Relaxed structures from a DFT study of interstitial H near the interface of orthorhombic Hf0.5Zr0.5O2(100) on amorphous Al2O3

They can include metastable forms and reference structures, such as a clean host or a free molecule. Learned potentials proposed many of the starting structures, and made any amorphous part.

A periodic cell (Al54HHf25O181Zr25, charge +1), relaxed in r2SCAN:
286
Lattice="11.3069 0 0 0.0483 11.343 0 0 0 24.4208" pbc="T T T"
O 6.223 1.563 0.103
O 1.364 3.421 0.15
O 7.1 3.957 0.075
O 3.601 8.178 0.113
O 4.476 10.764 0.094
O 4.663 4.441 0.216
O 8.607 6.156 0.152
O 7.378 8.705 0.18
O 10.049 10.114 0.258
O 8.944 2.185 0.448
O 11.11 6.479 0.507
O 1.815 10.999 0.555
Zr 6.398 11.077 0.98
Zr 4.116 6.369 1.053
Zr 1.908 1.687 1.158
Zr 8.844 4.274 1.165
Zr 11.083 8.347 1.232
Hf 1.053 5.079 1.421
Hf 9.859 0.624 1.546
Hf 5.54 3.023 1.464
Hf 7.502 7.188 1.533
Hf 3.253 9.721 1.478
O 3.786 1.803 1.801
O 8.176 10.924 1.941
O 10.639 4.012 2.047
O 1.54 8.575 2.049
O 5.903 6.128 2.24
O 9.425 7.922 2.396
O 0.408 1.128 2.499
O 2.784 5.623 2.526
O 5.085 10.198 2.477
O 7.311 3.396 2.574
O 6.063 1.191 2.702
O 3.859 7.985 2.731
O 1.625 3.385 2.767
O 8.355 5.666 2.797
O 10.582 10.25 2.795
O 0.362 6.382 3.095
O 7.087 8.52 3.12
O 2.644 10.913 3.136
O 9.381 1.746 3.199
O 4.869 3.905 3.223
Zr 4.345 0.63 3.743
Zr 8.81 9.646 3.707
Zr 11.143 2.88 3.789
Zr 2.108 7.417 3.796
Zr 6.574 5.108 3.89
Hf 7.55 1.831 4.088
Hf 3.065 4.073 4.12
Hf 9.876 6.356 4.087
Hf 5.319 8.641 4.107
Hf 0.798 10.887 4.095
O 3.156 2.007 4.618
O 9.989 4.324 4.648
O 0.925 8.846 4.627
O 7.705 11.098 4.609
O 5.431 6.603 4.701
O 0.137 1.268 5.13
O 2.405 5.814 5.132
O 9.207 8.085 5.085
O 4.679 10.38 5.131
O 6.929 3.516 5.204
O 5.795 1.291 5.369
O 1.302 3.541 5.401
O 8.089 5.819 5.385
O 3.545 8.117 5.381
O 10.351 10.363 5.401
O 8.837 2.005 5.822
O 4.341 4.277 5.838
O 11.12 6.551 5.81
O 6.612 8.835 5.811
O 2.07 11.064 5.834
Zr 1.945 1.775 6.417
Zr 8.744 4.073 6.43
Zr 4.222 6.356 6.423
Zr 11.002 8.624 6.404
Zr 6.505 10.891 6.4
Hf 9.977 0.601 6.727
Hf 0.962 5.133 6.734
Hf 7.761 7.41 6.722
Hf 5.492 2.864 6.759
Hf 3.254 9.688 6.751
O 3.786 1.693 7.288
O 10.583 3.968 7.295
O 6.08 6.239 7.252
O 1.535 8.56 7.283
O 8.32 10.8 7.299
O 0.453 1.096 7.743
O 2.734 5.642 7.724
O 7.266 3.396 7.784
O 9.526 7.937 7.763
O 5.051 10.187 7.807
O 6.151 1.14 8.035
O 8.452 5.661 7.996
O 3.901 7.945 8.005
O 10.654 10.191 8.022
O 1.611 3.376 8.053
O 9.4 1.751 8.481
O 4.896 3.964 8.49
O 0.377 6.275 8.453
O 7.166 8.496 8.457
O 2.684 10.792 8.5
Zr 6.624 5.152 9.031
Zr 2.123 7.376 9.022
Zr 4.392 0.57 9.056
Zr 11.108 2.852 9.065
Zr 8.847 9.703 9.09
Hf 0.823 10.815 9.304
Hf 7.607 1.851 9.428
Hf 3.096 4.002 9.374
Hf 9.888 6.385 9.359
Hf 5.388 8.573 9.413
O 5.369 6.532 9.829
O 3.188 1.958 9.927
O 0.932 8.804 9.91
O 10.059 4.358 9.99
O 7.717 11.17 9.965
O 0.191 1.183 10.322
O 2.435 5.725 10.258
O 6.993 3.578 10.385
O 9.309 8.108 10.423
O 4.745 10.325 10.52
O 8.062 5.885 10.556
O 10.308 10.433 10.632
O 5.74 1.34 10.71
O 1.309 3.472 10.729
O 3.527 8.058 10.673
O 6.797 8.893 11.006
O 8.892 2.018 11.166
O 4.36 4.234 11.211
O 11.127 6.603 11.186
O 2.112 10.906 11.194
Zr 1.89 1.547 11.546
Zr 8.635 4.168 11.671
Zr 4.112 6.272 11.653
Zr 11.072 8.757 11.656
Zr 6.528 10.864 11.71
Hf 0.818 5.056 11.899
Hf 7.893 7.424 11.971
Hf 3.405 9.541 12.12
Hf 10.021 0.621 12.178
Hf 5.366 2.753 12.196
O 5.92 6.845 12.346
O 3.449 1.994 12.744
O 10.466 4.122 12.66
O 8.455 10.685 12.706
O 2.363 5.934 12.75
O 1.52 8.545 12.793
O 0.4 1.641 12.951
O 7.112 3.406 12.984
O 8.342 5.725 13.113
O 9.694 8.095 13.144
O 11.124 10.365 13.121
O 6.128 0.931 13.213
O 5.222 9.799 13.195
O 3.827 7.716 13.449
O 7.403 8.269 13.841
O 9.432 1.982 13.916
O 1.378 3.883 13.919
Al 5.642 7.816 13.899
O 2.886 10.464 13.9
Al 10.976 2.986 13.957
O 4.434 3.852 14.1
Al 2.119 7.175 14.059
Al 8.693 9.521 14.084
Al 2.924 2.936 14.161
Al 1.216 9.934 14.189
Al 7.924 2.741 14.379
O 0.329 6.385 14.482
Al 6.42 0.342 14.842
Al 7.696 5.763 14.754
O 5.949 6.109 14.805
Al 10.198 7.37 14.755
Al 4.231 9.963 15.008
Al 4.496 5.194 15.202
O 1.595 8.447 15.29
O 7.809 10.572 15.271
O 8.09 4.162 15.427
Al 0.979 4.973 15.415
O 2.773 5.832 15.377
O 10.047 9.07 15.418
O 7.002 1.824 15.51
O 2.427 2.113 15.527
O 5.285 8.539 15.499
O 10.812 3.89 15.595
O 0.8 11 15.633
O 8.941 6.61 15.752
O 5.092 11.325 15.813
Al 1.722 0.92 16.471
O 3.251 9.953 16.532
Al 11.042 9.985 16.582
Al 9.372 4.027 16.657
Al 2.224 8.653 16.947
O 4.468 4.897 16.957
Al 6.139 8.16 17
Al 8.247 10.318 16.964
Al 7.341 1.988 17.203
O 9.091 2.355 17.25
O 1.178 5.238 17.242
O 7.88 8.644 17.34
O 6.662 6.471 17.438
Al 2.94 5.672 17.468
O 9.856 10.942 17.453
Al 4.373 11.005 17.494
O 0.538 1.482 17.685
Al 8.562 6.889 17.673
O 7.331 0.296 17.776
O 2.842 0.67 17.835
O 3.083 7.395 17.786
O 0.719 9.163 17.805
O 6.463 3.215 17.928
Al 5.964 4.857 17.911
O 5.355 9.418 17.934
O 8.971 5.085 18.013
Al 10.189 1.273 18.113
O 10.335 7.14 18.273
Al 0.236 5.852 18.622
O 5.076 0.271 19.034
Al 1.692 1.136 19.124
O 3.113 5.367 19.304
Al 11.337 8.334 19.285
Al 6.917 0.086 19.488
O 1.205 7.021 19.536
Al 4.996 9.236 19.618
O 10.208 2.081 19.735
O 1.683 2.874 19.739
O 5.878 4.934 19.678
O 7.966 6.822 19.746
O 10.846 4.74 19.801
Al 3.055 7.259 19.759
O 3.211 9.222 19.847
O 0.576 11.202 19.83
O 4.973 7.492 19.881
Al 9.037 5.154 19.977
O 8.757 0.137 20.105
O 9.803 8.921 20.113
Al 3.066 3.903 20.245
O 4.461 2.849 20.349
Al 6.284 6.462 20.345
O 6.822 1.628 20.356
Al 0.08 3.192 20.399
O 8.156 3.694 20.354
O 6.437 9.988 20.373
O 2.765 0.589 20.503
Al 4.456 1.094 20.451
Al 6.298 3.373 20.484
Al 10.317 10.603 20.5
Al 8.612 1.955 20.622
Al 2.057 10.29 20.717
O 0.75 9.045 20.978
Al 8.879 7.727 21.143
O 9.304 6.034 21.597
O 2.975 7.219 21.813
O 2.521 4.322 21.938
O 5.007 0.299 21.971
O 0.226 2.773 22.118
O 6.316 6.212 22.082
O 7.672 8.626 22.099
Al 6.305 10.289 22.113
O 6.29 3.465 22.305
O 10.509 10.905 22.275
O 8.82 1.977 22.404
O 0.437 6.375 22.45
Al 0.285 8.127 22.399
O 2.745 10.15 22.418
H 9.841 0.287 22.494
Al 2.105 5.919 22.645
O 5.24 8.904 22.554
Al 3.533 8.592 22.815
Al 1.809 2.999 22.912
O 9.864 8.124 22.859
Al 3.65 0.162 23.116
Al 6.47 7.73 23.106
Al 10.045 6.009 23.305
O 2.733 1.616 23.406
Al 7.367 2.455 23.45
Al 10.229 2.524 23.441
Al 6.02 4.922 23.405
O 7.473 10.848 23.355
Al 8.675 9.441 23.547
O 10.014 4.251 23.774
O 0.822 8.97 23.811
Al 0.354 10.719 23.869
O 11.15 1.126 24.26
O 2.391 5.841 24.375
O 5.895 6.64 24.355

A periodic cell (Al54HHf25O181Zr25, charge +1), relaxed in r2SCAN:
286
Lattice="11.3069 0 0 0.0483 11.343 0 0 0 24.4208" pbc="T T T"
O 7.1 3.957 0.042
O 6.192 1.579 0.091
O 8.621 6.141 0.141
O 3.6 8.178 0.119
O 4.481 10.763 0.096
O 1.381 3.435 0.151
O 4.657 4.445 0.22
O 7.386 8.693 0.18
O 10.056 10.165 0.188
O 8.958 2.174 0.504
O 11.102 6.494 0.505
O 1.836 11 0.57
Zr 6.395 11.095 0.979
Zr 4.112 6.373 1.058
Zr 1.897 1.699 1.169
Zr 8.837 4.248 1.172
Zr 11.091 8.369 1.228
Hf 1.047 5.086 1.424
Hf 5.529 3.028 1.465
Hf 7.511 7.177 1.527
Hf 3.264 9.72 1.484
Hf 9.871 0.618 1.552
O 3.785 1.804 1.805
O 8.182 10.906 1.932
O 10.636 4.022 2.059
O 1.547 8.568 2.05
O 5.908 6.118 2.236
O 9.425 7.92 2.38
O 0.42 1.118 2.528
O 2.782 5.621 2.527
O 5.094 10.197 2.48
O 7.307 3.394 2.565
O 6.067 1.192 2.696
O 3.866 7.98 2.733
O 1.621 3.385 2.767
O 8.358 5.657 2.796
O 10.596 10.227 2.774
O 0.364 6.381 3.1
O 7.09 8.505 3.119
O 9.387 1.735 3.217
O 4.868 3.903 3.228
O 2.652 10.899 3.15
Zr 4.346 0.629 3.744
Zr 8.809 9.64 3.694
Zr 11.143 2.878 3.797
Zr 2.111 7.416 3.799
Zr 6.574 5.108 3.891
Hf 7.552 1.826 4.089
Hf 3.064 4.071 4.123
Hf 9.878 6.35 4.084
Hf 5.323 8.64 4.108
Hf 0.8 10.887 4.101
O 3.153 2.004 4.618
O 0.927 8.843 4.628
O 7.701 11.09 4.602
O 9.988 4.32 4.654
O 5.431 6.6 4.7
O 0.137 1.269 5.143
O 2.406 5.812 5.135
O 9.21 8.082 5.078
O 4.681 10.379 5.134
O 6.931 3.514 5.202
O 5.796 1.29 5.367
O 1.302 3.541 5.402
O 8.089 5.817 5.385
O 3.548 8.116 5.381
O 10.35 10.363 5.392
O 8.831 2.001 5.83
O 4.341 4.274 5.839
O 11.119 6.548 5.811
O 6.614 8.832 5.812
O 2.069 11.062 5.837
Zr 1.945 1.775 6.421
Zr 8.743 4.071 6.432
Zr 4.223 6.354 6.425
Zr 11.002 8.622 6.4
Zr 6.506 10.889 6.399
Hf 9.98 0.6 6.728
Hf 0.962 5.133 6.736
Hf 7.763 7.408 6.722
Hf 5.493 2.862 6.76
Hf 3.255 9.686 6.751
O 3.788 1.691 7.287
O 10.583 3.966 7.296
O 6.082 6.237 7.253
O 1.535 8.556 7.281
O 8.321 10.796 7.297
O 0.455 1.095 7.749
O 2.735 5.641 7.725
O 7.266 3.396 7.787
O 9.527 7.936 7.761
O 5.053 10.186 7.807
O 6.152 1.139 8.035
O 8.452 5.66 7.997
O 3.903 7.944 8.006
O 10.656 10.19 8.019
O 1.611 3.376 8.054
O 9.401 1.748 8.483
O 4.896 3.964 8.489
O 0.377 6.273 8.455
O 7.168 8.494 8.458
O 2.685 10.79 8.501
Zr 6.624 5.152 9.033
Zr 2.123 7.377 9.022
Zr 4.393 0.57 9.056
Zr 11.108 2.852 9.067
Zr 8.847 9.703 9.089
Hf 0.823 10.817 9.304
Hf 7.607 1.85 9.43
Hf 3.096 4.003 9.373
Hf 9.888 6.384 9.36
Hf 5.39 8.574 9.414
O 5.371 6.533 9.83
O 3.187 1.958 9.924
O 0.932 8.805 9.909
O 10.057 4.357 9.99
O 7.718 11.17 9.965
O 0.19 1.184 10.326
O 2.435 5.726 10.258
O 6.989 3.576 10.391
O 9.31 8.108 10.422
O 4.747 10.325 10.52
O 8.062 5.885 10.558
O 10.308 10.433 10.631
O 5.742 1.339 10.711
O 1.31 3.473 10.729
O 3.529 8.058 10.672
O 6.8 8.895 11.007
O 8.891 2.019 11.168
O 4.362 4.237 11.207
O 11.127 6.604 11.186
O 2.114 10.908 11.193
Zr 1.891 1.548 11.547
Zr 8.634 4.169 11.675
Zr 4.115 6.273 11.652
Zr 11.073 8.759 11.655
Zr 6.53 10.866 11.713
Hf 0.819 5.058 11.897
Hf 7.896 7.427 11.972
Hf 3.408 9.543 12.117
Hf 10.021 0.623 12.179
Hf 5.373 2.759 12.19
O 5.922 6.847 12.347
O 3.454 2.003 12.736
O 10.465 4.125 12.657
O 2.365 5.936 12.749
O 8.456 10.688 12.711
O 1.524 8.547 12.787
O 0.399 1.645 12.952
O 7.114 3.411 12.99
O 8.345 5.728 13.116
O 9.695 8.099 13.144
O 11.129 10.368 13.118
O 6.136 0.937 13.218
O 5.224 9.802 13.193
O 3.83 7.718 13.448
O 7.406 8.272 13.844
O 9.429 1.988 13.92
O 1.376 3.889 13.914
Al 5.643 7.819 13.898
O 2.89 10.469 13.897
Al 10.974 2.991 13.955
Al 2.928 2.951 14.148
O 4.437 3.867 14.089
Al 2.12 7.178 14.054
Al 8.692 9.525 14.09
Al 1.221 9.937 14.186
Al 7.922 2.745 14.389
O 0.33 6.39 14.48
Al 6.424 0.351 14.848
Al 7.697 5.771 14.757
O 5.949 6.117 14.807
Al 10.2 7.375 14.754
Al 4.234 9.967 15.007
Al 4.496 5.202 15.201
O 1.602 8.45 15.281
O 7.81 10.579 15.281
O 8.082 4.17 15.434
Al 0.976 4.977 15.413
O 2.769 5.832 15.378
O 10.048 9.077 15.417
O 7.002 1.83 15.528
O 2.443 2.12 15.512
O 5.289 8.545 15.497
O 10.807 3.898 15.589
O 0.804 11.005 15.629
O 8.946 6.613 15.755
O 5.095 11.329 15.814
Al 1.727 0.933 16.452
O 3.255 9.952 16.53
Al 11.047 9.99 16.58
Al 9.372 4.041 16.656
Al 2.229 8.648 16.94
O 4.469 4.899 16.954
Al 6.146 8.166 16.997
Al 8.253 10.326 16.975
Al 7.346 1.996 17.222
O 9.094 2.369 17.247
O 1.168 5.236 17.244
O 7.886 8.65 17.343
O 6.669 6.477 17.438
Al 2.934 5.668 17.469
Al 4.375 11.008 17.491
O 9.864 10.955 17.451
O 0.546 1.524 17.654
Al 8.567 6.894 17.68
O 7.356 0.305 17.808
O 2.846 0.681 17.817
O 3.087 7.391 17.781
O 0.719 9.144 17.784
Al 5.963 4.867 17.909
O 5.361 9.424 17.93
O 6.465 3.221 17.956
O 8.982 5.091 18.021
Al 10.206 1.288 18.089
O 10.329 7.144 18.287
Al 0.221 5.846 18.627
O 5.072 0.275 19.033
Al 1.69 1.136 19.096
O 3.108 5.362 19.303
Al 0.036 8.34 19.28
Al 6.918 0.086 19.513
O 1.204 7.01 19.525
Al 4.988 9.237 19.61
O 10.192 2.06 19.735
O 1.66 2.87 19.734
O 5.872 4.954 19.672
O 0.58 11.179 19.723
O 10.836 4.743 19.833
O 7.974 6.832 19.76
Al 3.049 7.258 19.753
O 3.207 9.225 19.834
O 4.967 7.495 19.88
Al 9.028 5.175 20.007
O 9.811 8.96 20.099
O 8.75 0.121 20.215
Al 3.042 3.899 20.241
O 4.439 2.849 20.324
Al 6.284 6.476 20.349
Al 4.436 1.094 20.446
O 6.815 1.639 20.357
Al 0.06 3.18 20.396
Al 6.282 3.383 20.449
O 8.15 3.706 20.364
O 6.419 9.987 20.373
O 2.741 0.593 20.497
Al 10.355 10.628 20.513
Al 8.598 1.953 20.658
Al 2.048 10.288 20.707
O 0.772 9.021 20.945
Al 8.886 7.778 21.154
O 9.296 6.074 21.635
O 2.962 7.21 21.815
O 2.456 4.312 21.93
O 4.994 0.303 21.966
H 11.196 0.742 22.036
O 0.196 2.659 22.111
O 6.302 6.219 22.083
O 7.634 8.636 22.095
Al 6.286 10.278 22.114
O 11.021 11.142 22.172
O 6.213 3.489 22.276
O 8.747 2.048 22.432
Al 0.291 8.153 22.39
O 2.747 10.143 22.412
O 0.413 6.395 22.463
Al 2.082 5.919 22.649
O 5.221 8.9 22.56
O 9.869 8.306 22.752
Al 3.519 8.584 22.818
Al 1.78 2.98 22.916
Al 3.644 0.154 23.119
Al 6.458 7.731 23.106
Al 10.058 5.95 23.319
O 2.715 1.604 23.4
Al 7.27 2.479 23.389
Al 6 4.937 23.399
O 7.43 10.854 23.368
Al 10.164 2.473 23.48
Al 8.642 9.476 23.551
O 10.049 4.215 23.786
O 0.829 8.966 23.824
Al 0.4 10.74 23.87
O 11.184 1.16 24.327
O 2.385 5.851 24.375
O 5.892 6.64 24.357

A periodic cell (Al54HHf25O181Zr25, net moment 1 μB), relaxed in r2SCAN:
286
Lattice="11.3069 0 0 0.0483 11.343 0 0 0 24.4208" pbc="T T T"
O 6.199 1.614 0.086
O 7.113 3.983 0.051
O 3.631 8.192 0.106
O 7.58 8.63 0.098
O 4.487 10.786 0.102
O 1.415 3.407 0.166
O 4.691 4.482 0.21
O 8.645 6.102 0.17
O 10.093 10.079 0.387
O 8.959 2.167 0.46
O 11.146 6.45 0.51
O 1.807 10.985 0.53
Zr 4.148 6.394 1.05
Zr 6.395 11.14 0.994
Zr 1.921 1.644 1.141
Zr 8.877 4.245 1.152
Zr 11.109 8.315 1.23
Hf 1.089 5.065 1.416
Hf 9.871 0.618 1.545
Hf 5.539 3.061 1.456
Hf 7.56 7.196 1.509
Hf 3.251 9.735 1.458
O 3.797 1.819 1.803
O 8.171 10.945 1.97
O 10.667 4.025 2.06
O 1.557 8.591 2.062
O 5.937 6.14 2.219
O 9.454 7.914 2.423
O 0.414 1.136 2.493
O 2.807 5.635 2.526
O 5.085 10.218 2.482
O 7.314 3.406 2.56
O 6.067 1.22 2.708
O 3.876 7.996 2.726
O 1.642 3.391 2.785
O 8.382 5.661 2.799
O 10.575 10.276 2.859
O 0.384 6.396 3.098
O 7.095 8.533 3.099
O 2.645 10.942 3.123
O 9.394 1.767 3.205
O 4.88 3.928 3.226
Zr 4.349 0.642 3.738
Zr 8.807 9.655 3.71
Zr 11.157 2.888 3.784
Zr 2.124 7.426 3.79
Zr 6.597 5.123 3.871
Hf 7.565 1.843 4.081
Hf 3.077 4.084 4.119
Hf 9.891 6.368 4.078
Hf 5.332 8.652 4.093
Hf 0.806 10.895 4.1
O 3.172 2.018 4.63
O 0.945 8.855 4.64
O 7.718 11.114 4.625
O 10.008 4.332 4.658
O 5.444 6.612 4.693
O 0.149 1.274 5.134
O 2.417 5.821 5.133
O 9.219 8.092 5.093
O 4.69 10.388 5.13
O 6.943 3.526 5.194
O 5.804 1.301 5.375
O 1.315 3.547 5.412
O 8.101 5.828 5.384
O 3.559 8.125 5.38
O 10.367 10.367 5.433
O 8.847 2.014 5.83
O 4.351 4.284 5.846
O 11.133 6.558 5.815
O 6.63 8.845 5.804
O 2.09 11.074 5.839
Zr 1.955 1.782 6.418
Zr 8.755 4.081 6.422
Zr 4.234 6.361 6.415
Zr 11.013 8.627 6.407
Zr 6.513 10.9 6.398
Hf 9.985 0.608 6.73
Hf 0.97 5.138 6.732
Hf 7.773 7.416 6.717
Hf 3.265 9.692 6.748
Hf 5.502 2.87 6.754
O 3.793 1.703 7.301
O 10.591 3.971 7.305
O 6.091 6.244 7.25
O 1.547 8.568 7.292
O 8.325 10.809 7.309
O 0.461 1.099 7.747
O 2.741 5.648 7.72
O 7.271 3.4 7.776
O 9.532 7.941 7.768
O 5.058 10.191 7.807
O 6.156 1.144 8.04
O 8.463 5.663 7.996
O 3.912 7.946 8.004
O 10.659 10.192 8.034
O 1.62 3.378 8.063
O 9.406 1.754 8.491
O 4.904 3.965 8.499
O 0.384 6.277 8.458
O 7.17 8.497 8.457
O 2.692 10.796 8.504
Zr 6.634 5.152 9.026
Zr 2.132 7.374 9.019
Zr 4.399 0.572 9.059
Zr 11.115 2.854 9.067
Zr 8.852 9.704 9.09
Hf 0.83 10.811 9.305
Hf 7.611 1.848 9.429
Hf 3.105 3.996 9.377
Hf 9.894 6.383 9.361
Hf 5.393 8.57 9.411
O 5.373 6.527 9.829
O 3.195 1.956 9.943
O 0.936 8.799 9.914
O 10.069 4.356 10.003
O 7.713 11.166 9.97
O 0.193 1.179 10.324
O 2.446 5.718 10.252
O 7.013 3.578 10.373
O 9.308 8.103 10.421
O 4.746 10.321 10.518
O 8.067 5.88 10.556
O 10.307 10.428 10.632
O 5.739 1.343 10.723
O 1.311 3.467 10.737
O 3.527 8.053 10.669
O 6.793 8.884 11.009
O 8.89 2.011 11.174
O 4.361 4.218 11.234
O 11.127 6.594 11.19
O 2.111 10.901 11.194
Zr 1.887 1.541 11.55
Zr 4.107 6.265 11.649
Zr 8.629 4.159 11.673
Zr 11.07 8.748 11.655
Zr 6.524 10.856 11.713
Hf 0.805 5.041 11.909
Hf 7.888 7.413 11.971
Hf 3.398 9.532 12.12
Hf 10.017 0.608 12.179
Hf 5.341 2.731 12.232
O 5.915 6.828 12.346
O 10.456 4.105 12.675
O 2.357 5.922 12.745
O 8.452 10.674 12.703
O 3.43 1.959 12.783
O 1.513 8.528 12.795
O 0.397 1.626 12.954
O 7.101 3.392 12.992
O 8.33 5.708 13.12
O 9.681 8.078 13.129
O 11.123 10.352 13.114
O 6.117 0.917 13.22
O 5.207 9.793 13.188
O 3.823 7.7 13.439
O 7.389 8.263 13.831
O 9.43 1.957 13.919
O 1.371 3.87 13.912
Al 5.635 7.795 13.897
O 2.871 10.448 13.897
Al 10.974 2.962 13.968
O 4.414 3.796 14.143
Al 2.113 7.16 14.058
Al 8.681 9.506 14.08
Al 2.892 2.893 14.204
Al 1.203 9.92 14.2
Al 7.93 2.727 14.381
O 0.314 6.361 14.471
Al 10.184 7.351 14.741
Al 7.695 5.727 14.77
O 5.941 6.076 14.8
Al 6.403 0.337 14.851
Al 4.215 9.957 15.009
Al 4.48 5.172 15.204
O 1.586 8.427 15.294
O 7.777 10.55 15.253
O 8.124 4.132 15.444
Al 0.969 4.954 15.412
O 2.763 5.82 15.36
O 10.045 9.05 15.39
O 6.997 1.819 15.507
O 5.266 8.525 15.49
O 2.314 2.118 15.575
O 10.82 3.844 15.611
O 0.771 10.985 15.631
O 8.921 6.614 15.74
O 5.056 11.338 15.801
Al 1.62 0.914 16.532
O 3.231 9.955 16.523
Al 11.012 9.969 16.581
Al 9.392 3.949 16.701
Al 8.203 10.298 16.949
O 4.442 4.89 16.956
Al 6.111 8.147 16.999
Al 2.214 8.654 16.953
Al 7.323 1.987 17.205
O 1.167 5.244 17.227
O 9.07 2.303 17.34
O 7.847 8.626 17.322
O 6.651 6.457 17.429
O 9.8 10.883 17.418
Al 2.924 5.675 17.472
Al 4.33 11.021 17.489
O 7.266 0.28 17.725
Al 8.564 6.891 17.662
O 0.426 1.355 17.787
O 3.104 7.396 17.765
O 0.726 9.197 17.814
O 2.779 0.656 17.863
O 6.443 3.233 17.904
Al 5.933 4.866 17.913
O 5.332 9.431 17.907
O 9.022 5.089 17.998
Al 10.063 1.137 18.312
O 10.334 7.184 18.252
Al 0.218 5.883 18.591
O 5.051 0.3 19.013
Al 1.631 1.109 19.183
O 3.111 5.367 19.299
Al 0.046 8.366 19.302
Al 6.891 0.115 19.443
O 1.222 7.032 19.48
Al 4.999 9.239 19.594
O 1.691 2.873 19.738
O 5.842 4.96 19.678
O 7.989 6.83 19.718
O 10.223 2.194 19.801
O 10.875 4.791 19.804
Al 3.063 7.26 19.755
O 3.221 9.222 19.836
O 8.881 0.245 19.853
O 4.994 7.499 19.861
Al 9.058 5.172 19.961
O 0.533 11.204 20
O 9.829 8.931 20.137
Al 3.073 3.9 20.238
O 6.854 1.664 20.29
O 4.461 2.84 20.327
O 8.115 3.755 20.318
Al 6.311 6.479 20.336
O 6.444 9.998 20.309
Al 4.43 1.087 20.446
Al 0.115 3.257 20.429
O 2.753 0.569 20.525
Al 6.278 3.396 20.459
Al 8.621 2.046 20.605
Al 10.261 10.611 20.665
Al 2.061 10.258 20.755
O 0.825 8.959 20.98
Al 8.912 7.721 21.14
O 9.32 6.018 21.576
O 3.049 7.189 21.804
H 7.746 0.144 21.891
O 5.034 0.299 21.948
O 2.544 4.307 21.938
O 7.759 8.743 22.042
O 0.247 2.778 22.132
O 6.431 6.272 22.075
Al 6.386 10.297 22.075
O 6.241 3.523 22.279
O 8.75 2.089 22.383
O 0.481 6.349 22.439
Al 0.293 8.108 22.411
O 2.803 10.11 22.419
O 10.274 10.592 22.418
Al 2.146 5.912 22.643
O 5.324 8.914 22.553
Al 3.619 8.568 22.798
Al 1.826 2.988 22.92
O 9.887 7.995 22.906
Al 3.678 0.148 23.098
Al 6.605 7.788 23.117
Al 10.07 6 23.296
O 2.758 1.602 23.393
Al 7.311 2.516 23.406
Al 10.204 2.472 23.409
Al 6.052 4.987 23.396
Al 8.875 9.553 23.436
O 7.43 10.821 23.503
O 10.047 4.221 23.773
O 0.827 8.944 23.828
Al 0.256 10.685 23.824
O 11.149 1.104 24.233
O 5.92 6.688 24.33
O 2.426 5.846 24.374
